Relaxed surfaces of LiReO4 (P-1)

Miller indices refer to the conventional cell with roughly a = 6.9 Å, b = 8.4 Å, c = 9.7 Å, alpha = 96.8°, beta = 106.9°, gamma = 101.5°. A slab's termination, or an adsorbate's site, needn't be the most stable one. Unless it was free, the lattice is the bulk crystal's, which may come from another functional.

A (01-1) slab (12 Li, 48 O and 12 Re atoms), relaxed in r2SCAN:
72
Lattice="6.9078 0 0 -2.4163 11.1801 0 0 0 26.3748" pbc="T T F"
O 2.692 2.063 7.195
O 4.032 8.828 7.336
O 5.514 2.619 7.439
O -1.18 6.561 7.382
O 2.128 11.155 7.403
Li 0.727 2.396 7.644
O -0.076 9.134 7.73
Re 4.189 1.572 7.913
O 0.856 4.349 7.904
Li 2.035 9.145 7.911
Li 5.648 4.679 7.963
Re -1.456 8.138 8.041
O 3.623 4.77 8.15
O 1.88 6.964 8.377
Re 2.083 5.291 8.712
O 0.675 1.335 9.266
O 4.016 1.589 9.628
O -1.71 7.997 9.741
O 2.222 9.584 9.843
O 5.855 4.708 9.952
O 2.01 5.025 10.418
Re 0.725 1.013 10.966
O -1.395 10.523 11.239
Re 1.897 9.352 11.512
Re 5.535 4.747 11.64
O 6.115 1.442 11.652
Li 4.077 1.646 11.739
O 1.966 1.977 11.715
O 0.572 8.261 11.688
Li -1.552 8.387 11.69
O 4.171 3.71 11.976
Li 2.041 3.974 12.113
O 5.151 6.35 12.094
O 1.506 10.884 12.218
O 3.325 8.695 12.259
O 0.045 4.207 12.481
O -1.308 8.553 13.894
O 2.321 4.065 14.116
O 4.14 1.876 14.156
O 0.495 6.41 14.281
Li 3.604 8.786 14.261
O 1.474 9.05 14.399
Li 1.568 11.114 14.636
O 1.946 0.138 14.723
Li 0.29 4.373 14.685
O 5.073 4.499 14.687
Re 0.11 8.013 14.735
O 3.679 10.783 14.659
Re 3.748 3.408 14.863
O 0.132 2.237 15.136
Re 0.429 0.567 15.409
O 3.635 7.735 15.957
O -0.21 8.052 16.423
O 3.423 3.176 16.531
O 0.448 4.763 16.634
O 1.629 11.171 16.747
O 0.478 0.245 17.108
Re 3.562 7.469 17.663
O 3.765 5.796 17.998
O 2.022 7.99 18.224
Re 0.194 4.622 18.334
Li -0.002 8.081 18.412
Re 3.873 0.007 18.462
Li 3.61 3.615 18.464
O 4.789 8.411 18.471
O 5.721 3.626 18.645
Li -1.989 10.364 18.73
O 0.131 10.141 18.936
O 3.517 1.605 18.972
O 1.613 3.932 19.038
O -0.083 6.199 18.993
O 2.953 10.697 19.179

A (011) slab (12 Li, 48 O and 12 Re atoms), relaxed in r2SCAN:
72
Lattice="6.9078 0 0 1.1536 13.4967 0 0 0 28.081" pbc="T T F"
O 4.173 1.61 7.294
O 0.588 4.962 8.312
Re 4.531 1.509 8.951
O 6.093 0.789 9.169
O 2.386 11.818 9.34
Li 1.17 0.612 9.502
O 4.549 3.101 9.634
O 3.298 0.547 9.743
O 1.364 2.687 9.707
Re 1.05 4.378 9.835
O 2.971 9.239 10.301
O 2.498 5.207 10.362
O 7.531 7.422 10.595
Li 4.498 4.744 10.666
Re 2.653 10.872 10.746
O 4.753 6.77 10.832
Li 2.692 7.293 10.856
O 6.64 4.648 10.961
O 1.046 0.243 11.485
Re 6.153 7.43 11.631
O 4.048 11.507 11.592
Li 3.17 0.056 11.669
O 1.234 10.918 11.744
O 6.324 13.183 11.929
O 5.795 9.06 12.04
Li 6.037 11.052 12.074
Re 6.604 0.427 12.57
O 4.378 4.215 12.664
O 6.306 2.097 12.827
O 3.201 1.637 12.928
O 2.59 7.552 12.896
Li 6.506 4.209 12.969
O 1.626 3.947 13.093
O 6.49 6.549 13.084
Re 3.162 3.275 13.475
O 5.89 11.181 14.012
O 1.25 13.195 14.069
Re 2.824 7.605 14.606
O 6.404 4.331 14.997
O 4.36 6.932 14.988
Li 6.388 6.671 15.112
O 3.396 3.327 15.185
O 2.785 9.242 15.153
O 6.588 8.782 15.254
O 1.608 6.665 15.418
Re 6.29 10.453 15.511
O 0.191 1.819 16.041
Li 8.01 13.324 16.007
O 7.724 11.193 16.152
O 5.906 13.458 16.337
Li 2.817 10.824 16.412
Re 6.742 3.449 16.451
O 3.092 12.869 16.489
O 4.94 10.636 16.596
O 6.254 6.231 17.12
Li 3.294 3.586 17.225
O 1.233 4.109 17.249
Re 3.333 0.008 17.335
Li 1.488 6.135 17.415
O 5.363 3.457 17.486
O 3.488 5.673 17.719
O 3.016 1.64 17.78
Re 4.936 6.501 18.246
O 2.688 10.333 18.338
O 1.437 7.779 18.447
O 4.622 8.192 18.374
Li 4.817 10.267 18.579
O 4.754 12.558 18.741
O 6.801 10.09 18.912
Re 1.455 9.371 19.13
O 5.399 5.917 19.769
O 1.813 9.269 20.787

A (011) slab (18 Li, 72 O and 18 Re atoms), relaxed in r2SCAN:
108
Lattice="6.9078 0 0 1.1536 13.4967 0 0 0 33.6326" pbc="T T F"
O 4.19 1.5 7.348
O 0.605 4.877 8.282
Re 4.543 1.467 9.008
O 6.108 0.768 9.261
O 2.388 11.861 9.382
Li 1.18 0.582 9.594
O 4.545 3.085 9.627
O 3.315 0.526 9.834
O 1.389 2.651 9.751
Re 1.062 4.342 9.825
O 2.5 5.198 10.335
O 2.984 9.254 10.252
O 7.532 7.414 10.485
Li 4.494 4.728 10.653
O 4.758 6.76 10.769
Li 2.699 7.295 10.753
Re 2.667 10.87 10.756
O 6.643 4.635 10.934
Re 6.169 7.428 11.54
O 1.064 0.213 11.595
O 4.065 11.481 11.613
Li 3.186 0.035 11.753
O 1.257 10.878 11.765
O 5.813 9.059 11.945
O 6.343 13.155 12.019
Li 6.063 11.046 12.066
Re 6.613 0.415 12.668
O 4.381 4.21 12.65
O 2.574 7.595 12.787
O 6.308 2.091 12.887
Li 6.507 4.173 12.931
O 3.217 1.632 12.989
O 6.532 6.565 12.998
O 1.629 3.939 13.095
Re 3.17 3.284 13.491
O 5.902 11.123 14.007
O 1.24 13.212 14.182
Re 2.836 7.63 14.491
O 4.378 6.958 14.842
O 6.38 4.394 14.959
Li 6.405 6.671 14.986
O 2.804 9.261 15.063
O 3.408 3.38 15.195
O 1.628 6.69 15.316
O 6.577 8.751 15.292
Re 6.286 10.426 15.522
O 0.168 1.877 16.002
O 7.72 11.159 16.167
O 5.857 13.43 16.163
Li 2.811 10.798 16.338
Li 7.973 13.361 16.257
Re 6.729 3.506 16.407
O 3.094 12.797 16.443
O 4.93 10.637 16.6
O 6.295 6.337 17.033
O 1.223 4.177 17.19
Re 4.496 13.467 17.225
Li 1.506 6.175 17.295
Li 3.253 3.612 17.375
O 5.368 3.543 17.469
O 3.506 5.815 17.465
O 2.996 1.6 17.631
Re 4.939 6.547 18.11
O 4.648 8.223 18.34
O 2.69 10.283 18.317
O 6.664 0.096 18.437
O 1.513 7.712 18.57
Li 4.82 10.303 18.647
O 4.845 12.579 18.673
O 6.847 10.016 18.791
Re 1.481 9.343 19.142
O 3.077 3.762 19.451
O 5.323 5.85 19.626
Re 6.901 0.193 20.142
O 2.689 13.034 20.537
O 6.854 1.845 20.644
O 4.693 10.409 20.634
O 3.764 1.385 20.746
Li 4.718 12.8 20.701
O 1.743 9.379 20.845
Re 3.458 3.062 20.965
O 6.844 12.763 20.982
O 4.882 3.818 21.613
Li 5.162 5.928 21.567
O 5.412 7.914 21.688
Li 6.885 3.442 21.88
O 3.061 6.096 21.867
O 2.099 3.264 22.037
O 7.16 5.493 22.02
Re 5.056 9.545 22.092
O 4.582 12.339 22.699
Re 1.65 6.104 22.877
Li 1.619 9.679 22.88
O 6.467 10.213 22.863
Li 6.731 12.246 22.98
O 3.693 9.56 23.147
O 1.817 11.776 23.297
O 1.333 7.72 23.381
O 6.756 2.951 23.798
Re 3.255 12.631 23.808
O 1.775 0.826 23.882
O 5.526 0.391 24.005
Li 1.984 2.894 24.039
O 1.93 5.113 24.25
O 3.964 2.709 24.371
Re 5.529 2.01 24.624
O 3.712 12.097 25.35
O 5.882 1.977 26.284

A (2-10) slab (24 Li, 96 O and 24 Re atoms), relaxed in r2SCAN with the first 72 atoms held:
144
Lattice="9.6741 0 0 3.9962 16.3892 0 0 0 29.3036" pbc="T T F"
O 11.191 12.657 11.591
O 6.701 10.801 11.67
O 4.201 14.018 11.671
Li 5.661 12.528 11.78
O 8.888 16.079 11.937
O 2.242 1.128 12.25
Re 4.651 4.391 12.219
O 7.218 13.842 12.267
O 11.718 15.717 12.294
Li 6.577 1.046 12.401
Re 8.103 10.086 12.399
O 5.483 2.919 12.543
O 9.678 4.472 12.485
O 5.602 5.735 12.746
O 8.32 2.049 12.804
Li 1.552 5.728 12.857
O 3.103 4.408 13.015
O 4.521 8.942 13.024
Re 13.012 14.819 12.96
Re 8.282 14.92 13.079
Li 6.071 7.622 13.182
O 8.977 11.301 13.235
O 2.022 7.615 13.293
O 11.815 10.43 13.496
Re 9.195 3.263 13.64
O 7.62 8.877 13.554
Li 10.72 12.304 13.638
O 9.576 14.022 13.745
Re 2.973 8.958 13.82
O 5.382 12.222 13.789
O 4.402 15.897 13.772
O 12.406 13.66 14.102
Li 1.963 0.822 14.259
O 6.107 0.692 14.448
O 0.923 2.549 14.369
O 7.419 15.721 14.368
O 3.695 2.1 14.935
O 8.185 3.956 14.855
O 10.869 5.317 14.936
Li 2.655 3.826 15.045
O 5.882 7.377 15.202
O 4.213 5.141 15.531
O 3.232 8.816 15.514
Re 5.641 12.079 15.483
O 8.712 7.016 15.559
Re 5.097 1.385 15.664
Li 7.568 8.734 15.666
O 10.668 12.16 15.75
O 6.473 10.607 15.807
O 6.592 13.423 16.011
O 9.311 9.736 16.069
Li 12.217 13.416 16.122
Re 10.006 6.117 16.225
O 1.515 0.24 16.289
Re 5.276 6.219 16.343
O 4.093 12.096 16.279
Li 7.062 15.309 16.446
O 5.972 2.6 16.5
O 12.686 15.303 16.557
O 4.614 0.176 16.818
O 8.809 1.729 16.761
Li 7.715 3.603 16.902
Re 10.186 10.951 16.904
O 6.57 5.32 17.01
O 11.07 7.195 17.037
Re 9.641 0.257 17.085
O 2.376 3.52 17.054
O 9.4 4.959 17.367
Li 2.953 8.51 17.523
O 4.413 7.02 17.633
O 11.587 10.237 17.633
O 7.098 8.38 17.713
O 7.44 13.207 7.225
O 8.077 1.753 7.882
O 5.822 3.355 8.282
O 3.192 6.198 8.416
Li 4.812 5 8.625
O 7.916 8.604 8.705
O 6.182 6.399 8.782
O 10.804 8.049 8.906
Re 7.661 13.158 8.909
Re 7.097 2.482 9.066
Li 9.535 9.827 9.251
O 8.468 11.685 9.33
O 12.665 13.287 9.26
O 11.255 10.872 9.429
O 8.614 14.53 9.383
Re 2.383 7.125 9.628
O 3.403 1.107 9.703
Re 7.291 7.346 9.697
O 6.088 13.24 9.681
Li 4.529 14.461 9.751
O 8.048 3.578 10.007
Li 8.98 16.339 9.99
O 0.841 0 10.071
O 6.437 1.245 10.115
O 1.212 2.82 10.25
O 8.571 6.34 10.244
Re 12.176 12.015 10.32
O 3.508 8.195 10.394
O 4.412 4.543 10.522
Li 9.67 4.579 10.519
Re 1.914 1.274 10.559
O 1.692 6.034 10.799
O 3.916 11.218 10.962
O 6.446 8.055 11.062
Li 4.901 9.476 11.142
O 9.138 9.393 11.205
O 9.15 11.644 18.099
Li 3.713 11.562 18.161
O 11.842 12.982 18.241
O 4.698 9.82 18.341
O 6.922 15.004 18.505
Re 2.704 3.374 18.744
O 0.206 0.105 18.782
Li 4.622 0.069 18.784
O 5.106 12.843 18.91
Re 6.112 9.023 18.984
O 3.406 1.828 19.054
O 9.717 14.698 19.059
O 7.855 3.404 19.189
O 3.777 4.648 19.232
O 6.244 1.071 19.296
Li 9.309 4.699 19.314
O 1.214 3.541 19.6
Li 4.085 6.576 19.552
O 2.527 7.798 19.623
Re 10.997 13.691 19.606
Re 6.232 13.913 19.676
O 9.674 6.508 19.92
O 7.033 10.166 19.875
O 5.623 7.751 20.044
O 9.82 9.352 19.973
Li 8.753 11.21 20.053
Re 7.195 2.166 20.238
Re 10.627 7.88 20.395
O 7.485 12.988 20.398
O 12.107 14.639 20.521
O 10.372 12.433 20.599
Li 13.476 16.038 20.679
O 5.422 14.839 20.887
O 8.47 1.294 21.022
O 6.215 2.895 21.422
O 10.848 7.831 22.078

A (2-11) slab (24 Li, 96 O and 24 Re atoms), relaxed in r2SCAN with the first 62 atoms held:
144
Lattice="12.0486 0 0 4.4711 15.0717 0 0 0 27.511" pbc="T T F"
Re 7.438 6.058 11.549
O 7.998 10.043 11.533
O 12.775 5.264 11.599
Li 4.402 13.055 11.578
Li 7.207 2.6 11.7
O 3.494 5.765 11.948
Re 4.299 9.784 11.902
O 9.23 1.87 12.023
Re 7.661 14.061 11.979
O 15.467 14.736 11.996
O 11.045 7.839 12.102
O 10.911 10.646 12.119
O 6.319 12.994 12.28
O 12.023 2.286 12.381
O 7.431 4.634 12.542
O 7.296 7.441 12.559
O 9.112 13.41 12.638
O 2.875 0.544 12.665
Re 10.681 1.219 12.682
O 14.847 9.515 12.713
Re 1.995 5.497 12.758
Li 11.135 12.68 12.961
Li 1.891 2.226 13.083
O 10.343 5.237 13.128
Re 10.904 9.222 13.111
O 5.567 10.016 13.061
O 13.085 12.096 13.319
Li 7.449 9.36 13.387
O 3.844 12.232 13.483
O 6.689 2.169 13.708
O 13.672 6.863 13.725
O 2.105 4.11 13.803
O 11.642 14.488 13.786
O 9.422 9.119 14.028
Li 5.817 11.991 14.124
O 12.229 9.254 14.192
O 10.5 1.042 14.383
Li 6.903 4.053 14.428
O 7.698 11.335 14.45
Re 14.41 12.129 14.4
Li 14.179 8.671 14.55
Re 6.8 0.782 14.752
Re 10.162 5.06 14.829
O 5.919 5.735 14.846
O 10.467 11.836 14.798
O 4.154 7.941 14.873
O 1.363 1.645 14.969
O 5.969 13.909 14.952
O 8.82 3.993 15.13
O 6.947 8.357 15.231
O 14.403 10.705 15.392
O 14.269 13.512 15.409
O 11.613 4.409 15.488
O 9.847 6.615 15.515
Re 5.605 7.29 15.532
O 5.3 0.514 15.563
Re 8.967 11.567 15.609
Li 1.587 3.679 15.811
O 8.068 1.015 15.912
Li 8.864 8.296 15.933
Re 1.357 0.221 15.962
O 5.267 11.307 15.978
O 12.992 8.163 7.389
O 15.845 15.028 7.472
Li 9.642 0.617 7.635
O 6.604 15.023 7.797
O 9.645 2.48 7.867
O 9.183 5.237 8.041
Li 3.907 0.025 8.598
Re 0.62 0.086 8.618
O 10.243 14.479 8.626
Li 9.456 6.991 8.937
O 12.997 14.891 8.919
Re 9.389 3.793 8.961
O 4.022 1.916 9.071
Re 12.773 8.034 9.069
O 8.443 8.577 9.135
O 6.884 10.928 9.117
O 3.854 4.706 9.305
O 0.513 1.615 9.422
O 11.384 7.005 9.375
O 9.658 11.107 9.5
O 12.481 9.618 9.715
O 14.196 7.352 9.778
Re 8.236 10.165 9.82
O 4.935 13.911 9.788
Re 11.526 14.562 9.772
O 7.971 3.459 9.885
O 10.767 3.95 10.006
Re 3.908 3.23 10.184
Li 4.078 6.636 10.223
Li 11.406 11.116 10.291
O 7.88 14.26 10.283
O 6.13 6.038 10.446
O 11.663 13.06 10.635
Li 12.508 3.223 10.663
O 8.953 6.14 10.68
O 6.736 0.746 10.896
O 4.661 8.425 10.906
O 4.148 11.186 10.91
O 2.443 3.066 11.136
O 5.272 3.2 11.223
Li 10.934 6.011 11.251
Li 9.909 0.268 16.26
O 3.522 3.079 16.288
O 6.351 3.213 16.375
O 2.058 5.533 16.615
O 9.117 10.165 16.601
O 8.604 12.926 16.605
O 11.89 0.139 16.831
Li 8.335 3.056 16.848
O 13.651 8.291 16.876
O 2.664 0.241 17.065
O 5.386 7.09 17.228
Li 13.908 10.235 17.22
Re 4.886 3.049 17.327
Li 9.188 14.715 17.288
O 10.076 2.329 17.505
O 12.872 2.82 17.626
Re 13.788 6.789 17.739
O 8.33 7.44 17.723
Re 5.03 11.186 17.691
O 11.118 13.999 17.733
O 12.834 11.733 17.796
O 3.608 10.244 18.011
O 8.281 4.664 18.089
O 13.93 14.345 18.136
O 4.94 1.573 18.206
O 4.772 4.363 18.44
O 6.381 10.423 18.394
O 4.823 12.774 18.376
Re 12.541 13.317 18.442
Re 11.454 2.486 18.55
O 12.317 6.46 18.592
Li 15.858 14.36 18.574
Re 8.175 6.194 18.893
Li 4.887 6.254 18.913
O 3.022 6.871 18.885
O 11.66 1.042 19.47
O 11.198 3.799 19.644
O 6.662 6.328 19.714
Li 11.201 5.662 19.876
O 9.469 6.323 20.039
O 12.322 13.188 20.122

A (001) slab (12 Li, 48 O and 12 Re atoms), relaxed in r2SCAN:
72
Lattice="6.9078 0 0 -1.6689 8.2437 0 0 0 31.4432" pbc="T T F"
O 0.619 7.385 7.199
O 0.671 4.466 7.338
O 2.365 2.258 7.371
O 6.428 1.997 7.91
Li 4.354 2.283 7.903
Re 0.963 2.98 8.098
O 4.189 0.519 8.76
Re 1.043 7.82 8.78
O 4.243 3.934 8.921
Li 6.197 0.429 9.21
O 4.5 6.71 9.396
O 1.386 0.471 9.495
O 1.32 6.39 9.698
O 1.268 3.289 9.781
Re 4.502 5.147 10.123
O -0.879 4.889 10.862
O 6.042 1.424 10.994
Li 1.152 4.831 11.075
Li 1.271 1.658 11.229
O 3.277 5.063 11.352
O 3.296 1.605 11.515
Re 4.832 1.343 12.243
O 1.076 0.036 12.55
O 1.12 3.14 12.615
O 1.043 5.994 12.829
O 3.169 8.021 12.979
Li 3.164 6.04 13.147
O 5.104 2.554 13.436
O 5.171 5.906 13.525
Re -0.301 6.881 13.504
Re 1.487 3.449 14.279
O 2.89 4.473 14.394
Li 4.926 4.186 14.896
O 1.844 1.964 15.057
O 0.133 4.187 15.055
O 0.095 7.372 15.094
O 4.737 5.648 16.35
O 6.369 0.589 16.388
O 4.657 2.812 16.386
Li 1.576 0.59 16.547
O 3.611 0.304 17.049
Re 5.014 1.327 17.164
Re 5.134 6.139 17.939
O -0.338 7.114 17.918
O 1.397 2.223 18.007
Li 1.669 6.98 18.296
O 1.663 4.999 18.465
O 3.79 7.026 18.615
O 5.381 1.636 18.828
O 5.426 4.74 18.894
Re 1.669 3.434 19.2
O 3.205 3.172 19.928
O 1.556 7.957 20.091
Li 5.231 3.118 20.214
O 0.46 3.353 20.45
Li 3.681 8.189 20.368
O -1.196 8.131 20.581
Re 0.331 7.873 21.32
O 5.233 1.488 21.662
O 3.512 6.63 21.745
O 5.115 4.306 21.948
O 0.333 6.31 22.047
Li 0.304 4.348 22.233
O 2.258 0.842 22.522
O 2.312 4.257 22.683
Re 3.789 5.2 22.664
Re 5.538 1.796 23.345
Li 2.147 2.493 23.54
O 0.074 2.779 23.533
O 5.831 0.311 24.105
O 4.136 2.519 24.072
O 4.214 5.635 24.244

A (101) slab (18 Li, 72 O and 18 Re atoms), relaxed in r2SCAN:
108
Lattice="8.4109 0 0 0.2316 13.4256 0 0 0 28.5121" pbc="T T F"
O 8.101 3.391 7.529
Li 1.209 2.295 7.629
O 5.863 5.147 7.55
O 3.565 11.092 7.975
O 0.928 9.288 8.246
O 2.791 3.043 8.327
O 3.167 7.572 8.26
Re 6.759 3.982 8.462
Li 4.691 6.427 8.47
O 6.337 11.123 8.53
O 0.862 0.837 8.776
O 5.723 2.669 8.895
Li 8.07 10.521 9.004
Re 4.766 11.668 9.042
O 4.733 13.398 9.086
Re 1.853 8.185 9.201
O 5.929 7.507 9.48
O 0.85 6.86 9.67
O 4 5.117 9.82
Re 3.061 3.668 9.917
O 7.325 4.708 9.906
O 0.534 11.874 10.172
Re 0.359 0.182 10.294
Li 5.27 1.25 10.346
O 1.532 4.026 10.597
O 2.446 8.967 10.625
O 7.745 9.336 10.597
O 4.443 11.075 10.638
O 7.208 0.804 10.667
O 3.813 2.496 10.956
Re 6.574 8.093 10.959
Li 0.314 5.492 11.2
O 1.468 0.65 11.52
O 7.268 6.793 11.867
O 5.296 8.751 11.886
Li 8.561 10.567 11.947
Li 3.565 9.894 12.009
O 4.678 0.124 12.098
O 1.919 6.299 12.379
O 7.039 11.722 12.379
Li 3.141 1.457 12.716
O 8.008 4.37 12.909
O 1.735 11.202 12.904
Re 5.616 12.344 13.122
O 4.625 6.088 13.163
O 8.076 9.224 13.416
O 1.881 2.892 13.503
Li 6.559 5.661 13.465
O 4.494 11.055 13.488
Re 3.079 6.753 13.562
O 3.182 8.486 13.671
O 4.595 2.3 13.907
Re 0.331 3.329 14.091
O 2.631 0.038 14.212
O 7.801 1.899 14.3
Re 1.921 12.033 14.421
O 6.068 13.063 14.605
O 7.482 6.876 14.841
O 6.169 4.307 15.024
Re 7.584 8.609 14.95
Li 4.104 9.702 15.047
O 0.371 12.47 15.009
O 2.587 6.139 15.096
O 6.039 9.274 15.349
Re 5.047 3.018 15.39
O 0.517 4.16 15.608
O 2.655 10.992 15.603
Li 7.291 0.48 15.796
O 3.624 3.64 16.133
O 0.333 9.063 16.133
O 5.753 1.812 16.414
Li 7.098 5.468 16.503
Li 2.103 4.795 16.566
O 5.367 6.611 16.627
O 3.395 8.569 16.645
O 0.552 1.286 16.992
Li 1.938 9.87 17.312
Re 4.09 7.269 17.553
O 6.85 12.867 17.557
O 3.224 1.133 17.845
O 6.22 4.287 17.874
O 2.918 6.026 17.915
O 8.217 6.395 17.887
O 0.721 11.336 17.915
Li 5.162 0.686 18.166
Re 1.662 1.754 18.218
O 1.718 3.489 18.34
O 3.338 10.655 18.606
Re 7.602 11.695 18.595
O 6.663 10.246 18.692
O 1.403 8.502 18.842
O 4.734 7.855 19.032
Re 0.399 7.178 19.311
O 5.93 1.965 19.426
Re 5.897 3.694 19.47
Li 2.594 4.841 19.509
O 4.94 12.693 19.617
O 1.158 1.099 19.736
O 4.326 4.24 19.982
Li 5.973 8.935 20.042
Re 3.904 11.381 20.05
O 7.872 12.32 20.185
O 1.324 6.074 20.266
O 7.496 7.79 20.252
O 7.098 4.27 20.537
Li 1.043 13.067 20.884
O 4.8 10.216 20.962
O 2.562 11.972 20.983

A (101) slab (30 Li, 120 O and 30 Re atoms), relaxed in r2SCAN:
180
Lattice="8.4109 0 0 0.2316 13.4256 0 0 0 37.6795" pbc="T T F"
O 8.091 3.389 7.526
Li 1.201 2.294 7.63
O 5.855 5.148 7.551
O 3.543 11.082 7.993
O 2.777 3.058 8.326
O 3.153 7.566 8.273
O 0.915 9.282 8.258
Re 6.752 3.982 8.461
Li 4.683 6.427 8.475
O 6.318 11.095 8.536
O 0.865 0.831 8.775
O 5.717 2.669 8.896
Li 8.055 10.514 9.007
Re 4.753 11.655 9.051
O 4.734 13.384 9.088
Re 1.843 8.184 9.216
O 5.907 7.522 9.487
O 0.84 6.862 9.694
O 4.01 5.112 9.829
Re 3.058 3.671 9.919
O 7.324 4.708 9.903
O 0.522 11.867 10.167
Re 0.359 0.175 10.291
Li 5.269 1.245 10.342
O 1.535 4.04 10.607
O 2.439 8.97 10.636
O 7.736 9.336 10.616
O 7.212 0.805 10.667
O 4.433 11.07 10.65
O 3.803 2.483 10.945
Re 6.557 8.097 10.968
Li 0.307 5.498 11.207
O 1.472 0.63 11.519
O 7.248 6.793 11.871
O 5.29 8.758 11.906
Li 3.549 9.9 12.033
Li 8.57 10.563 11.952
O 4.685 0.12 12.098
O 1.887 6.303 12.431
O 7.044 11.714 12.398
Li 3.143 1.45 12.696
O 7.973 4.358 12.888
O 1.763 11.214 12.882
Re 5.622 12.349 13.134
O 4.6 6.095 13.203
O 1.859 2.859 13.452
Li 6.54 5.672 13.456
O 8.156 9.232 13.453
O 4.497 11.065 13.509
Re 3.056 6.769 13.603
O 3.166 8.504 13.689
O 4.597 2.35 13.857
Re 0.32 3.315 14.054
O 2.666 0.016 14.239
O 7.766 1.905 14.29
Re 1.942 12.016 14.416
O 6.073 13.087 14.607
O 7.47 6.88 14.823
Re 7.609 8.609 14.963
O 0.39 12.465 14.987
O 6.131 4.367 15.075
O 2.574 6.176 15.144
Li 4.124 9.676 15.079
O 6.069 9.302 15.321
Re 5.007 3.06 15.358
O 0.523 4.16 15.556
O 2.635 10.941 15.594
Li 7.323 0.491 15.772
O 3.58 3.679 16.086
O 0.329 9.026 16.191
O 5.704 1.873 16.415
Li 7.279 5.443 16.438
Li 2.011 4.938 16.675
O 3.581 8.513 16.688
O 0.563 1.334 16.929
O 5.691 6.684 17.028
Li 1.983 9.88 17.31
O 0.371 6.245 17.523
O 6.871 12.855 17.471
O 3.223 1.104 17.85
Re 4.271 7.326 17.75
Li 5.169 0.719 18.015
O 6.818 4.211 18.001
O 0.712 11.305 18.047
O 3.139 6.031 18.054
Re 1.668 1.787 18.169
O 1.788 3.52 18.282
O 3.461 10.771 18.439
Re 7.581 11.772 18.634
O 1.553 8.456 18.849
O 6.6 10.366 18.831
Re 0.572 7.05 19.046
O 4.693 8.051 19.24
O 6.134 1.876 19.398
Re 6.253 3.609 19.51
O 7.441 7.517 19.632
O 5.015 12.791 19.626
O 1.104 1.185 19.678
Li 2.753 4.678 19.665
O 4.698 4.292 19.83
Re 3.883 11.497 19.929
O 1.282 5.967 20.208
O 7.782 12.577 20.157
Li 6.17 8.942 20.37
O 2.462 12.138 20.652
O 7.359 4.063 20.75
Li 5.911 0.458 21.005
O 4.572 10.309 20.992
Li 0.874 13.379 21.242
O 2.218 3.523 21.264
O 7.825 9.796 21.489
O 4.342 1.717 21.593
Li 0.599 4.906 21.907
O 7.399 1.237 22.124
O 5.518 7.881 22.085
Re 2.914 2.336 22.321
O 2.084 9.52 22.358
O 5.579 12.646 22.536
O 1.791 1.03 22.605
Li 4.029 9.146 22.601
O 7.763 6.357 22.693
Re 0.544 10.214 22.716
O 0.684 11.942 22.857
O 2.08 5.735 23.072
Re 6.211 6.806 23.264
O 0.155 3.492 23.389
O 5.256 5.38 23.44
Re 7.602 2.081 23.626
O 3.324 3.047 23.822
O 4.987 10.318 23.99
Re 5.097 12.053 24.077
O 6.063 2.537 24.228
O 3.656 7.757 24.17
O 8.408 9.59 24.227
Li 1.614 13.15 24.223
Re 2.532 6.473 24.546
O 3.553 12.727 24.476
O 8.36 1.039 24.791
O 6.391 7.608 24.797
Li 4.778 3.947 24.983
O 6.266 12.519 25.248
O 1.11 7.108 25.282
O 3.237 5.277 25.582
Li 4.605 8.922 25.647
Li 7.994 8.259 25.727
O 2.863 10.064 25.773
O 0.905 12.03 25.809
O 6.449 4.766 26.161
Li 7.847 13.324 26.472
O 4.119 2.914 26.735
Re 1.596 10.725 26.712
O 0.71 4.591 27.012
O 3.72 7.752 27.029
O 5.714 9.852 27.044
O 6.387 1.357 27.072
O 0.417 9.487 27.064
Li 2.653 4.152 27.338
Re 7.563 5.222 27.388
O 7.631 6.956 27.513
O 0.598 0.688 27.777
Re 4.864 1.726 27.76
O 3.912 0.284 27.851
O 7.313 11.961 27.986
O 2.247 11.3 28.193
Re 6.311 10.639 28.464
O 3.419 5.438 28.591
Re 3.4 7.168 28.628
Li 8.509 8.308 28.672
O 2.204 2.728 28.784
O 7.057 4.566 28.905
O 1.835 7.727 29.143
Re 1.169 1.415 29.219
Li 3.47 12.395 29.205
O 5.144 2.339 29.354
O 7.239 9.54 29.421
O 5.001 11.256 29.406
O 4.61 7.74 29.687
Li 6.72 3.102 30.05
O 2.066 0.249 30.129
O 8.241 2.008 30.154

A (100) slab (12 Li, 48 O and 12 Re atoms), relaxed in r2SCAN with the first 30 atoms held:
72
Lattice="8.4109 0 0 -1.1391 9.6068 0 0 0 28.422" pbc="T T F"
O 6.851 3.06 11.631
Li 0.013 1.678 11.697
Re 5.007 8.675 11.888
Re 5.425 3.962 11.957
Li 3.146 1.353 12.148
O 3.581 9.577 12.214
O 1.512 2.903 12.271
O 2.703 5.473 12.373
O 4.294 2.959 12.831
O 5.835 5.313 12.922
Re 1.717 4.339 13.221
O 5.694 8.147 13.391
O 0.179 5.037 13.516
Li 7.312 6.641 13.494
O 7.957 1.342 13.666
O 0.54 7.938 14.096
O 2.943 0.878 14.244
O 2.431 3.937 14.756
Li 3.906 2.553 14.905
O 3.207 8.134 15.009
Re 1.662 8.909 14.97
O 5.854 2.311 15.241
Re 7.399 1.536 15.281
Li 5.155 7.892 15.346
O 6.63 6.508 15.495
O 6.118 9.567 16.007
O 0.11 2.507 16.154
O 1.104 9.103 16.585
O 0.47 5.408 16.735
Li 1.749 3.804 16.757
O 1.077 3.495 7.224
O 3.211 0.746 7.677
O 4.752 3.105 7.894
O 5.902 0.59 8.506
Re 4.438 1.529 8.559
Li 5.598 4.567 8.697
Re 0.548 3.718 8.82
O 7.466 4.611 8.798
Li 7.711 0.475 9.093
O -0.52 8.638 9.107
O 0.27 2.149 9.547
O 1.748 4.607 9.694
O 3.929 1.712 10.205
O 1.803 7.527 10.227
O 4.768 4.559 10.457
Li 3.03 5.981 10.507
Re 0.293 8.272 10.583
O 4.591 7.34 10.895
O 7.275 0.101 11.051
O 1.699 0.127 11.485
O -0.671 7.179 11.514
O 3.408 2.264 16.848
Re 7.347 6.106 17.029
O 3.217 5.173 17.35
O 4.739 7.548 17.484
O 6.361 4.961 17.86
O -0.859 7.525 18.008
Li 5.898 9.193 17.975
O 5.448 0.815 18.13
Re 3.99 1.699 18.386
Re 3.635 6.498 18.355
Li 0.674 8.734 18.502
O 1.35 3.159 18.685
O 2.207 7.365 18.78
O -0.055 0.666 18.932
O 2.848 0.658 19.155
O 4.334 3.027 19.42
Li 5.726 4.305 19.639
Re 0.286 2.215 19.68
O 4.428 5.923 19.774
O 7.229 3.103 19.918
O 1.005 1.97 21.2
